Relaxed structures from a DFT study of As on C's site next to interstitial C in C (Fd-3m)

They can include metastable forms, forms that only their symmetry keeps from distorting, and reference structures, such as a clean host or a free molecule. Many lattices were held, and may come from another functional. Learned potentials proposed many of the starting structures, and made any amorphous part.

A supercell with the defect (1 As and 96 C atoms, net moment 1 μB), relaxed in HSE06:
97
Lattice="-7.1196 3.5598 3.5598 -7.1196 -5.3397 1.7799 0 1.7799 8.8994" pbc="T T T"
C -2.259 -0.453 1.34
C -4.035 -2.26 1.368
C -4.828 -3.341 2.193
C -3.146 -1.341 2.237
C -1.365 0.41 2.228
C -4.885 0.53 2.172
C -7.593 -4.075 3.121
C -5.83 -1.556 3.078
C -7.621 -0.347 3.1
C -3.961 -0.271 3.076
C -5.79 1.378 3.1
C -2.189 1.356 3.109
C -5.558 -2.833 3.322
C -4.982 -0.839 3.927
C -10.216 -3.114 3.984
C -8.43 -1.33 3.976
C -6.726 0.544 4.01
C -3.074 0.513 4.003
C -8.491 2.242 4.01
C -4.887 2.229 4
C -6.7 -3.327 4.062
As -4.202 -2.268 4.692
C -11.099 -2.256 4.868
C -7.513 -2.24 4.863
C -9.32 -0.467 4.878
C -2.211 -0.42 4.898
C -5.822 -0.255 4.94
C -7.59 1.377 4.887
C -3.986 1.366 4.906
C -5.782 3.093 4.9
C -10.17 -1.43 5.746
C -8.409 -3.121 5.776
C -13.806 -1.373 5.779
C -6.653 -1.32 5.767
C -3.066 -1.255 5.843
C -8.435 0.443 5.754
C -4.897 0.518 5.829
C -1.333 0.463 5.788
C -6.689 2.226 5.797
C -3.093 2.223 5.793
C -11.024 -0.612 6.608
C -9.318 1.306 6.637
C -7.556 -4.014 6.686
C -9.291 -2.263 6.665
C -5.815 -2.235 6.712
C -7.549 -0.449 6.665
C -4.007 -0.414 6.697
C -2.225 1.337 6.686
C -5.785 1.361 6.707
C -7.591 3.082 6.688
C -10.102 0.28 7.42
C -6.69 -3.116 7.591
C -11.995 -1.409 7.586
C -8.417 -1.364 7.565
C -4.896 -1.337 7.573
C -6.674 0.442 7.57
C -3.137 0.468 7.589
C -8.472 2.2 7.564
C -4.901 2.223 7.593
C -6.71 3.924 7.608
C -9.305 -0.485 8.441
C -11.108 -2.254 8.471
C -7.556 -2.235 8.476
C -12.968 -0.597 8.541
C -5.786 -0.45 8.465
C -7.569 1.331 8.452
C -4.015 1.337 8.477
C -0.46 1.329 8.454
C -5.792 3.102 8.467
C -10.232 -1.344 9.346
C -8.457 0.443 9.341
C -3.127 2.231 9.35
C -6.685 2.25 9.323
C -8.461 -3.111 9.356
C -6.659 -1.34 9.365
C -4.919 0.44 9.365
C -12.161 0.3 9.475
C -5.773 -2.3 10.206
C -9.339 -2.224 10.241
C -7.552 -0.426 10.249
C -9.344 1.356 10.241
C -5.802 1.411 10.181
C -7.575 3.134 10.229
C -3.997 3.145 10.21
C -11.131 -0.469 10.255
C -6.763 0.637 11.049
C -12.015 -1.346 11.126
C -8.442 -1.336 11.137
C -10.236 0.45 11.12
C -8.495 2.274 11.133
C -6.687 4.019 11.117
C -12.901 -0.455 12.003
C -9.329 -0.439 12.004
C -11.124 1.328 12.013
C -9.377 3.137 12.022
C -12.011 0.408 12.879
C -10.243 2.217 12.911

A supercell with the defect (1 As and 96 C atoms, net moment 1 μB), relaxed in PBEsol:
97
Lattice="-7.1196 3.5598 3.5598 -7.1196 -5.3397 1.7799 0 1.7799 8.8994" pbc="T T T"
C -2.26 -0.453 1.34
C -4.036 -2.26 1.368
C -4.826 -3.341 2.19
C -3.147 -1.342 2.237
C -1.366 0.409 2.228
C -4.885 0.531 2.171
C -7.594 -4.076 3.12
C -5.833 -1.554 3.077
C -7.622 -0.347 3.102
C -3.959 -0.271 3.074
C -5.79 1.378 3.1
C -2.188 1.357 3.109
C -5.562 -2.836 3.318
C -4.986 -0.833 3.924
C -10.216 -3.115 3.984
C -8.43 -1.331 3.976
C -6.727 0.545 4.01
C -3.073 0.513 4.003
C -8.492 2.243 4.01
C -4.887 2.229 4
C -6.704 -3.326 4.062
As -4.199 -2.265 4.694
C -11.099 -2.257 4.868
C -7.511 -2.239 4.862
C -9.319 -0.467 4.878
C -2.211 -0.42 4.898
C -5.823 -0.254 4.943
C -7.591 1.378 4.888
C -3.985 1.366 4.906
C -5.782 3.093 4.9
C -10.168 -1.431 5.745
C -8.407 -3.121 5.775
C -13.806 -1.373 5.779
C -6.653 -1.321 5.767
C -3.063 -1.251 5.847
C -8.434 0.443 5.753
C -4.896 0.519 5.83
C -1.333 0.464 5.788
C -6.689 2.227 5.798
C -3.093 2.224 5.793
C -11.024 -0.613 6.608
C -9.318 1.305 6.637
C -7.555 -4.013 6.686
C -9.289 -2.264 6.666
C -5.814 -2.235 6.713
C -7.549 -0.45 6.665
C -4.007 -0.413 6.698
C -2.225 1.338 6.686
C -5.785 1.362 6.707
C -7.592 3.082 6.688
C -10.098 0.276 7.418
C -6.69 -3.116 7.592
C -11.995 -1.408 7.586
C -8.416 -1.365 7.565
C -4.896 -1.337 7.573
C -6.674 0.442 7.57
C -3.138 0.469 7.59
C -8.473 2.2 7.565
C -4.901 2.224 7.594
C -6.712 3.924 7.609
C -9.304 -0.486 8.442
C -11.107 -2.253 8.471
C -7.556 -2.235 8.477
C -12.967 -0.597 8.541
C -5.785 -0.45 8.465
C -7.57 1.33 8.452
C -4.015 1.338 8.477
C -0.461 1.329 8.454
C -5.791 3.102 8.467
C -10.231 -1.344 9.346
C -8.458 0.443 9.341
C -3.127 2.231 9.35
C -6.687 2.25 9.323
C -8.461 -3.111 9.356
C -6.66 -1.34 9.365
C -4.919 0.439 9.365
C -12.163 0.297 9.48
C -5.774 -2.301 10.204
C -9.339 -2.224 10.241
C -7.552 -0.427 10.248
C -9.343 1.355 10.241
C -5.801 1.41 10.181
C -7.575 3.134 10.229
C -3.996 3.145 10.209
C -11.13 -0.469 10.255
C -6.768 0.635 11.046
C -12.016 -1.346 11.126
C -8.442 -1.337 11.136
C -10.236 0.45 11.12
C -8.496 2.275 11.133
C -6.688 4.019 11.117
C -12.901 -0.456 12.003
C -9.328 -0.439 12.003
C -11.123 1.328 12.013
C -9.378 3.138 12.022
C -12.011 0.407 12.878
C -10.243 2.217 12.911

A supercell with the defect (1 As and 96 C atoms, net moment 1 μB), relaxed in RPBE:
97
Lattice="-7.1196 3.5598 3.5598 -7.1196 -5.3397 1.7799 0 1.7799 8.8994" pbc="T T T"
C -2.259 -0.453 1.34
C -4.035 -2.26 1.368
C -4.827 -3.341 2.19
C -3.147 -1.342 2.237
C -1.366 0.409 2.228
C -4.885 0.531 2.171
C -7.594 -4.075 3.12
C -5.833 -1.554 3.077
C -7.623 -0.347 3.101
C -3.959 -0.271 3.075
C -5.79 1.378 3.1
C -2.188 1.357 3.109
C -5.56 -2.835 3.32
C -4.985 -0.833 3.925
C -10.216 -3.115 3.984
C -8.43 -1.331 3.976
C -6.727 0.545 4.01
C -3.073 0.513 4.003
C -8.492 2.243 4.01
C -4.887 2.229 4
C -6.704 -3.326 4.062
As -4.199 -2.266 4.694
C -11.099 -2.257 4.868
C -7.512 -2.239 4.862
C -9.319 -0.467 4.878
C -2.211 -0.42 4.898
C -5.823 -0.254 4.943
C -7.591 1.378 4.888
C -3.985 1.366 4.906
C -5.782 3.093 4.9
C -10.168 -1.431 5.745
C -8.408 -3.121 5.775
C -13.806 -1.373 5.779
C -6.653 -1.321 5.767
C -3.064 -1.253 5.846
C -8.434 0.443 5.753
C -4.896 0.519 5.83
C -1.333 0.464 5.789
C -6.689 2.227 5.798
C -3.093 2.224 5.793
C -11.024 -0.613 6.608
C -9.318 1.306 6.637
C -7.555 -4.013 6.686
C -9.289 -2.263 6.666
C -5.814 -2.235 6.713
C -7.549 -0.45 6.665
C -4.007 -0.413 6.698
C -2.225 1.338 6.686
C -5.785 1.362 6.707
C -7.592 3.082 6.688
C -10.097 0.276 7.418
C -6.69 -3.116 7.592
C -11.995 -1.408 7.586
C -8.416 -1.365 7.565
C -4.896 -1.337 7.573
C -6.674 0.442 7.57
C -3.138 0.469 7.59
C -8.473 2.2 7.565
C -4.901 2.224 7.594
C -6.712 3.924 7.609
C -9.304 -0.486 8.442
C -11.107 -2.253 8.471
C -7.556 -2.235 8.476
C -12.967 -0.597 8.541
C -5.785 -0.45 8.465
C -7.57 1.33 8.452
C -4.015 1.337 8.477
C -0.461 1.329 8.454
C -5.791 3.101 8.467
C -10.231 -1.344 9.346
C -8.458 0.443 9.341
C -3.127 2.231 9.35
C -6.687 2.25 9.322
C -8.461 -3.111 9.356
C -6.66 -1.34 9.365
C -4.918 0.439 9.365
C -12.162 0.298 9.48
C -5.774 -2.3 10.205
C -9.339 -2.224 10.241
C -7.552 -0.427 10.248
C -9.344 1.355 10.241
C -5.801 1.41 10.18
C -7.575 3.134 10.229
C -3.996 3.145 10.209
C -11.13 -0.469 10.255
C -6.767 0.635 11.046
C -12.015 -1.346 11.126
C -8.442 -1.337 11.136
C -10.236 0.45 11.12
C -8.496 2.275 11.133
C -6.688 4.019 11.117
C -12.901 -0.456 12.003
C -9.328 -0.439 12.003
C -11.124 1.328 12.013
C -9.378 3.138 12.022
C -12.011 0.407 12.878
C -10.243 2.217 12.911

A supercell with the defect (1 As and 96 C atoms, net moment 1 μB), relaxed in r2SCAN:
97
Lattice="-7.1196 3.5598 3.5598 -7.1196 -5.3397 1.7799 0 1.7799 8.8994" pbc="T T T"
C -2.26 -0.453 1.34
C -4.036 -2.26 1.369
C -4.828 -3.34 2.194
C -3.145 -1.34 2.235
C -1.363 0.41 2.228
C -4.883 0.533 2.172
C -7.593 -4.074 3.123
C -5.829 -1.556 3.077
C -7.622 -0.347 3.1
C -3.967 -0.268 3.078
C -5.793 1.38 3.1
C -2.192 1.356 3.11
C -5.562 -2.831 3.322
C -4.982 -0.841 3.926
C -10.215 -3.114 3.984
C -8.429 -1.33 3.975
C -6.725 0.545 4.01
C -3.074 0.512 4.002
C -8.488 2.242 4.009
C -4.886 2.229 3.999
C -6.696 -3.328 4.061
As -4.2 -2.268 4.693
C -11.1 -2.256 4.868
C -7.514 -2.241 4.864
C -9.321 -0.467 4.878
C -2.214 -0.421 4.899
C -5.822 -0.256 4.939
C -7.591 1.376 4.887
C -3.988 1.366 4.907
C -5.784 3.092 4.901
C -10.169 -1.429 5.746
C -8.408 -3.122 5.775
C -13.804 -1.374 5.779
C -6.653 -1.321 5.767
C -3.066 -1.256 5.843
C -8.434 0.444 5.753
C -4.896 0.517 5.828
C -1.331 0.463 5.787
C -6.688 2.226 5.797
C -3.092 2.222 5.793
C -11.025 -0.613 6.607
C -9.32 1.304 6.637
C -7.557 -4.015 6.686
C -9.293 -2.263 6.666
C -5.816 -2.235 6.712
C -7.55 -0.45 6.666
C -4.008 -0.414 6.698
C -2.227 1.338 6.686
C -5.786 1.36 6.707
C -7.593 3.081 6.689
C -10.101 0.281 7.42
C -6.688 -3.115 7.59
C -11.992 -1.412 7.585
C -8.416 -1.364 7.566
C -4.895 -1.337 7.573
C -6.672 0.442 7.57
C -3.136 0.468 7.589
C -8.47 2.2 7.564
C -4.9 2.223 7.593
C -6.708 3.923 7.608
C -9.307 -0.485 8.441
C -11.109 -2.255 8.472
C -7.557 -2.235 8.476
C -12.969 -0.598 8.542
C -5.787 -0.45 8.466
C -7.571 1.33 8.452
C -4.016 1.337 8.477
C -0.462 1.33 8.455
C -5.794 3.101 8.467
C -10.23 -1.345 9.346
C -8.455 0.443 9.34
C -3.126 2.232 9.349
C -6.683 2.251 9.322
C -8.459 -3.111 9.355
C -6.657 -1.34 9.365
C -4.917 0.44 9.365
C -12.158 0.3 9.473
C -5.774 -2.299 10.207
C -9.34 -2.223 10.241
C -7.552 -0.426 10.249
C -9.346 1.356 10.241
C -5.804 1.413 10.181
C -7.576 3.134 10.229
C -3.999 3.146 10.209
C -11.134 -0.47 10.256
C -6.759 0.638 11.049
C -12.014 -1.345 11.126
C -8.44 -1.335 11.137
C -10.235 0.45 11.119
C -8.493 2.274 11.132
C -6.686 4.02 11.116
C -12.902 -0.455 12.004
C -9.33 -0.438 12.004
C -11.126 1.328 12.013
C -9.378 3.137 12.022
C -12.01 0.408 12.878
C -10.242 2.218 12.91
